Relaxed point defects in CdInPS (R3m)

Each is one defect in a periodic cell, named by the atoms that it adds and removes. Nearby atoms may have rearranged, and its site needn't be the most stable one. Unless it was free, the lattice is the bulk crystal's, which may come from another functional.

Cr in place of one Cd atom (Cd24CrIn25P25S25, charge +1, atomic moments summing to 2.6 μB), relaxed in r2SCAN+rVV10:
100
Lattice="10.3696 5.9869 -6.7905 10.3696 -5.9869 6.7905 0 -11.9737 -6.7905" pbc="T T T"
P 10.359 -5.988 -11.348
In 12.417 -7.188 -10.352
In 10.355 -3.61 -10.352
In 8.297 -7.187 -10.346
S 8.314 -7.173 -7.815
S 12.394 -7.168 -7.821
S 10.358 -3.64 -7.82
S 6.17 -10.784 -7.735
S 10.359 -10.791 -7.75
S 14.543 -10.768 -7.73
S 4.121 -7.218 -7.739
S 16.569 -7.178 -7.741
S 6.203 -3.594 -7.75
S 14.516 -3.592 -7.749
S 8.31 0.009 -7.732
S 12.438 -0.021 -7.741
S 1.852 -10.886 -7.64
S 18.813 -10.766 -7.634
S 10.431 3.691 -7.633
Cd 16.601 -11.968 -6.788
Cd 6.24 -8.371 -6.826
Cd 10.356 -8.388 -6.818
Cd 14.468 -8.354 -6.825
Cd 8.283 -4.797 -6.819
Cd 12.434 -4.793 -6.818
Cd 10.368 -1.252 -6.825
Cd 8.292 2.385 -6.786
P 4.138 -11.97 -4.272
P 8.284 -11.967 -4.271
P 12.442 -11.966 -4.273
P 16.581 -11.966 -4.268
P 2.073 -8.388 -4.272
P 6.227 -8.379 -4.29
P 10.362 -8.379 -4.287
P 14.496 -8.37 -4.291
P 18.644 -8.371 -4.262
P 4.148 -4.803 -4.27
P 8.295 -4.799 -4.287
P 12.436 -4.794 -4.286
P 16.588 -4.788 -4.265
P 6.227 -1.205 -4.272
P 10.369 -1.223 -4.291
P 14.517 -1.201 -4.265
P 8.292 2.377 -4.267
P 12.441 2.371 -4.262
In 6.218 -13.166 -3.474
In 14.504 -13.172 -3.474
In 10.364 -13.146 -3.475
In 4.157 -9.572 -3.483
In 8.294 -9.572 -3.474
In 12.432 -9.571 -3.48
In 16.562 -9.567 -3.485
In 2.077 -5.992 -3.474
In 6.227 -5.992 -3.474
In 10.366 -5.989 -3.478
In 14.508 -5.982 -3.479
In 18.657 -5.979 -3.465
In 4.167 -2.413 -3.474
In 8.297 -2.41 -3.481
In 12.444 -2.406 -3.48
In 16.58 -2.401 -3.461
In 6.212 1.182 -3.471
In 10.364 1.165 -3.485
In 14.52 1.186 -3.464
S 10.365 -13.138 -0.943
S 8.295 -9.567 -0.941
S 12.444 -9.569 -0.948
S 6.23 -5.989 -0.94
S 10.372 -5.985 -0.941
S 14.52 -5.978 -0.947
S 4.167 -2.41 -0.94
S 8.302 -2.396 -0.948
S 12.451 -2.394 -0.948
S 16.598 -2.389 -0.925
Cd 12.404 -14.373 0
Cd 8.285 -14.288 0.012
Cd 6.22 -10.765 -0.006
Cd 14.505 -10.795 -0.013
Cd 10.371 -10.74 0.018
Cd 4.156 -7.19 -0.007
Cd 8.303 -7.179 0.017
Cd 12.448 -7.178 -0.003
Cd 16.591 -7.186 -0.014
Cd 2.133 -3.642 0.012
Cd 6.251 -3.605 0.019
Cd 10.377 -3.591 -0.007
Cd 14.507 -3.597 0.023
Cd 4.109 -0.026 0
Cd 8.272 0 -0.013
Cd 12.446 0.002 -0.015
P 12.455 -7.194 2.542
P 10.367 -3.576 2.537
P 10.369 -10.764 2.561
P 8.298 -7.183 2.566
P 6.234 -3.6 2.563
P 14.493 -3.607 2.57
In 10.38 -8.368 3.341
In 8.318 -4.788 3.339
In 12.406 -4.81 3.334
Cr 10.301 -6.036 6.621

Cr in place of one Cd atom (Cd11CrIn12P12S12, charge +2, atomic moments summing to 2 μB), relaxed in HSE06:
48
Lattice="-8.2957 2.3947 -6.7905 -2.0739 -8.3816 -6.7905 -10.3696 1.1974 6.7905" pbc="T T T"
P -10.361 -5.985 -11.275
In -10.393 -3.555 -10.31
S -10.368 -3.605 -7.785
S -14.557 -3.596 -7.715
S -6.234 -3.6 -7.695
S -3.904 -7.339 -7.623
S -8.309 0.284 -7.623
Cd -12.456 -4.785 -6.808
Cd -8.329 -4.808 -6.767
Cd -10.424 -1.219 -6.809
Cd -16.557 -4.837 -6.718
P -12.444 -4.773 -4.253
P -4.188 -4.794 -4.261
P -14.514 -1.194 -4.254
P -10.357 -1.222 -4.288
P -6.245 -1.23 -4.26
P -12.458 2.418 -4.289
P -16.564 -4.785 -4.183
P -8.333 -4.811 -4.218
P -18.648 -1.179 -4.181
In -10.416 1.171 -3.557
In -14.472 -6.019 -3.473
In -10.412 -6.011 -3.474
In -12.445 -2.378 -3.466
In -4.151 -2.397 -3.489
In -14.504 1.189 -3.464
In -6.198 1.158 -3.518
In -6.251 -5.989 -3.444
In -16.567 -2.381 -3.421
In -8.312 -2.419 -3.445
S -4.152 -2.397 -0.969
S -10.312 1.232 -1.03
S -6.232 1.206 -0.993
S -12.433 -2.39 -0.942
S -8.321 -2.426 -0.926
S -14.507 1.204 -0.939
S -10.571 -6.101 -0.814
Cr -12.413 -7.17 -0.052
Cd -12.389 0.03 -0.053
Cd -14.495 -3.555 0.013
Cd -6.232 -3.596 0.001
Cd -16.546 -0.002 0.015
Cd -8.3 -0.012 -0.018
Cd -4.194 -0.036 -0.018
Cd -10.394 -3.539 0.074
P -12.449 -0.003 2.503
P -8.283 -0.009 2.536
In -10.374 -1.144 3.315

Cr in place of one Cd atom (Cd11CrIn12P12S12, charge +1, atomic moments summing to 2.7 μB), relaxed in HSE06:
48
Lattice="-8.2957 2.3947 -6.7905 -2.0739 -8.3816 -6.7905 -10.3696 1.1974 6.7905" pbc="T T T"
P -10.362 -5.983 -11.284
In -10.392 -3.593 -10.325
S -10.375 -3.606 -7.788
S -14.561 -3.594 -7.714
S -6.254 -3.609 -7.713
S -4.002 -7.173 -7.634
S -8.212 0.123 -7.637
Cd -16.611 -4.822 -6.753
Cd -12.459 -4.783 -6.803
Cd -8.344 -4.816 -6.766
Cd -14.512 -1.194 -6.788
Cd -10.361 -1.217 -6.811
P -12.446 -4.775 -4.253
P -10.357 -1.217 -4.279
P -12.454 2.413 -4.279
P -16.582 -4.79 -4.214
P -8.338 -4.817 -4.215
P -4.178 -4.774 -4.245
P -18.661 -1.191 -4.214
P -14.515 -1.199 -4.249
P -6.225 -1.233 -4.243
In -10.379 1.191 -3.564
In -12.439 -2.379 -3.461
In -4.13 -2.385 -3.453
In -14.501 1.19 -3.461
In -6.232 1.178 -3.536
In -14.493 -5.983 -3.449
In -10.418 -6.015 -3.439
In -6.241 -5.985 -3.448
In -16.584 -2.39 -3.445
In -8.303 -2.417 -3.448
S -10.31 1.231 -1.026
S -6.238 1.201 -0.999
S -12.433 -2.367 -0.934
S -8.32 -2.432 -0.924
S -4.123 -2.38 -0.932
S -14.488 1.193 -0.934
S -10.573 -6.106 -0.823
Cd -10.408 -3.596 0.038
Cd -14.52 -3.516 0.02
Cd -16.527 -0.038 0.022
Cd -12.376 0.038 -0.011
Cd -8.297 -0.017 -0.014
Cd -4.164 0.018 -0.019
P -12.425 0.012 2.546
P -8.284 -0.01 2.537
In -10.355 -1.179 3.34
Cr -10.43 1.164 6.667

Cr in place of one Cd atom (Cd11CrIn12P12S12, atomic moments summing to 3.4 μB), relaxed in HSE06:
48
Lattice="-8.2957 2.3947 -6.7905 -2.0739 -8.3816 -6.7905 -10.3696 1.1974 6.7905" pbc="T T T"
P -10.362 -5.979 -11.227
In -10.375 -3.617 -10.304
S -10.374 -3.615 -7.767
S -4.099 -7.224 -7.671
S -14.515 -3.597 -7.722
S -6.233 -3.598 -7.714
S -8.304 0.065 -7.677
Cd -16.586 -4.798 -6.768
Cd -12.442 -4.807 -6.78
Cd -8.321 -4.805 -6.774
Cd -4.152 -4.798 -6.795
Cd -14.52 -1.199 -6.786
Cd -10.374 -1.22 -6.818
Cd -6.233 -1.194 -6.797
P -4.155 -4.787 -4.257
P -10.37 -1.207 -4.274
P -6.225 -1.203 -4.258
P -12.455 2.399 -4.272
P -16.58 -4.791 -4.227
P -12.442 -4.799 -4.234
P -8.311 -4.8 -4.227
P -18.662 -1.189 -4.228
P -14.518 -1.201 -4.246
In -6.221 -5.99 -3.46
In -12.439 -2.395 -3.462
In -8.298 -2.394 -3.461
In -4.144 -2.391 -3.475
In -14.515 1.195 -3.462
In -10.349 1.21 -3.55
In -6.247 1.208 -3.518
In -14.514 -5.994 -3.426
In -10.376 -5.994 -3.406
In -16.592 -2.395 -3.448
S -10.35 1.209 -1.002
S -6.246 1.206 -0.98
S -12.439 -2.39 -0.936
S -8.298 -2.392 -0.932
S -4.15 -2.395 -0.948
S -14.511 1.197 -0.936
S -10.415 -6.016 -0.849
Cd -10.374 -3.587 0.022
Cd -12.418 0.014 -0.012
Cd -8.31 0.009 0.007
Cd -4.174 0.007 -0.025
P -12.433 0.005 2.536
P -8.3 0.004 2.553
In -10.371 -1.192 3.36
Cr -10.367 1.203 6.693

Cr in place of one Cd atom (Cd11CrIn12P12S12, charge -1, atomic moments summing to 3.8 μB), relaxed in HSE06:
48
Lattice="-8.2957 2.3947 -6.7905 -2.0739 -8.3816 -6.7905 -10.3696 1.1974 6.7905" pbc="T T T"
P -10.371 -5.991 -11.205
In -10.365 -3.663 -10.282
S -4.105 -7.213 -7.708
S -14.518 -3.596 -7.728
S -10.373 -3.594 -7.736
S -6.223 -3.591 -7.728
S -8.303 0.056 -7.707
Cd -16.63 -4.78 -6.792
Cd -12.444 -4.797 -6.78
Cd -8.307 -4.797 -6.791
Cd -4.156 -4.831 -6.797
Cd -14.52 -1.2 -6.788
Cd -10.344 -1.187 -6.803
Cd -6.266 -1.179 -6.799
P -4.134 -4.794 -4.251
P -10.37 -1.189 -4.254
P -6.221 -1.183 -4.253
P -12.438 2.389 -4.254
P -16.594 -4.797 -4.25
P -12.447 -4.8 -4.242
P -8.296 -4.793 -4.249
P -18.677 -1.195 -4.248
P -14.519 -1.203 -4.245
In -6.212 -5.988 -3.471
In -16.605 -2.401 -3.466
In -12.435 -2.4 -3.464
In -8.291 -2.389 -3.472
In -4.149 -2.394 -3.472
In -14.517 1.201 -3.465
In -10.315 1.23 -3.497
In -6.276 1.236 -3.491
In -14.526 -5.987 -3.417
In -10.368 -5.986 -3.419
S -10.407 -6.007 -0.92
S -12.446 -2.395 -0.937
S -8.298 -2.395 -0.938
S -4.149 -2.396 -0.94
S -14.518 1.196 -0.937
S -10.37 1.197 -0.947
S -6.225 1.193 -0.945
Cd -10.379 -3.629 0.001
Cd -12.446 -0.001 0.007
Cd -8.303 0.003 0.01
Cd -4.124 0.017 -0.013
P -12.437 0.002 2.546
P -8.303 0.002 2.548
In -10.372 -1.204 3.374
Cr -10.366 1.205 6.676

Cr in place of one Cd atom (Cd11CrIn12P12S12, charge +4, atomic moments summing to 2 μB), relaxed in HSE06:
48
Lattice="-8.2957 2.3947 -6.7905 -2.0739 -8.3816 -6.7905 -10.3696 1.1974 6.7905" pbc="T T T"
P -10.359 -5.978 -11.261
In -10.412 -3.563 -10.303
S -10.344 -3.59 -7.797
S -14.547 -3.592 -7.707
S -6.224 -3.589 -7.704
S -3.903 -7.324 -7.624
S -8.287 0.285 -7.624
Cd -12.432 -4.769 -6.838
Cd -8.315 -4.799 -6.794
Cd -10.415 -1.221 -6.817
Cd -16.557 -4.834 -6.735
P -12.43 -4.77 -4.28
P -4.188 -4.798 -4.28
P -14.508 -1.193 -4.272
P -10.362 -1.226 -4.293
P -6.243 -1.233 -4.276
P -12.453 2.411 -4.293
P -16.546 -4.784 -4.198
P -8.333 -4.811 -4.245
P -18.635 -1.157 -4.202
In -14.484 -6.027 -3.454
In -6.214 1.145 -3.512
In -10.413 1.16 -3.517
In -10.44 -6.027 -3.441
In -6.293 -6.018 -3.415
In -16.595 -2.395 -3.412
In -12.472 -2.394 -3.435
In -8.354 -2.439 -3.417
In -4.18 -2.418 -3.447
In -14.53 1.165 -3.426
S -4.14 -2.39 -0.954
S -10.3 1.238 -1.012
S -6.213 1.221 -1.005
S -12.43 -2.379 -0.93
S -8.314 -2.417 -0.916
S -14.493 1.206 -0.925
S -10.598 -6.118 -0.778
Cd -12.366 0.041 -0.061
Cd -6.223 -3.589 -0.025
Cd -14.498 -3.532 -0.008
Cd -10.397 -3.539 0.047
Cd -16.525 -0.009 -0.002
Cd -8.273 0.002 -0.045
Cd -4.195 -0.026 -0.029
P -12.445 -0.001 2.501
P -8.264 0.001 2.515
In -10.388 -1.144 3.339
Cr -10.372 1.198 6.734

Cr in place of one Cd atom (Cd11CrIn12P12S12, charge -2, atomic moments summing to 3.3 μB), loosely relaxed in HSE06:
48
Lattice="-8.2957 2.3947 -6.7905 -2.0739 -8.3816 -6.7905 -10.3696 1.1974 6.7905" pbc="T T T"
P -10.369 -5.989 -11.226
In -10.365 -3.66 -10.288
S -4.096 -7.219 -7.709
S -14.525 -3.595 -7.722
S -10.378 -3.6 -7.741
S -6.231 -3.597 -7.724
S -8.303 0.06 -7.708
Cd -16.632 -4.777 -6.795
Cd -12.446 -4.793 -6.781
Cd -8.312 -4.799 -6.787
Cd -4.159 -4.829 -6.804
Cd -10.342 -1.193 -6.809
Cd -6.263 -1.186 -6.804
P -16.592 -4.794 -4.25
P -4.139 -4.792 -4.256
P -10.367 -1.194 -4.258
P -6.216 -1.189 -4.255
P -12.437 2.395 -4.258
P -12.443 -4.793 -4.238
P -8.299 -4.791 -4.242
P -18.669 -1.195 -4.25
P -14.515 -1.198 -4.246
In -6.214 -5.985 -3.463
In -16.599 -2.399 -3.461
In -12.434 -2.395 -3.453
In -8.29 -2.388 -3.464
In -4.143 -2.395 -3.467
In -14.51 1.201 -3.454
In -10.314 1.229 -3.502
In -6.276 1.233 -3.495
In -14.524 -5.984 -3.417
In -10.37 -5.989 -3.406
S -10.363 1.203 -0.955
S -10.433 -6.021 -0.903
S -12.446 -2.395 -0.928
S -8.302 -2.398 -0.932
S -4.144 -2.392 -0.938
S -14.521 1.197 -0.929
S -6.23 1.193 -0.95
Cd -10.379 -3.631 -0.004
Cd -6.217 -3.588 0
Cd -12.438 0.005 -0.001
Cd -8.301 0.001 0.009
Cd -4.126 0.023 -0.019
P -12.434 0.006 2.54
P -8.297 0 2.552
In -10.372 -1.204 3.374
Cr -10.383 1.187 6.664
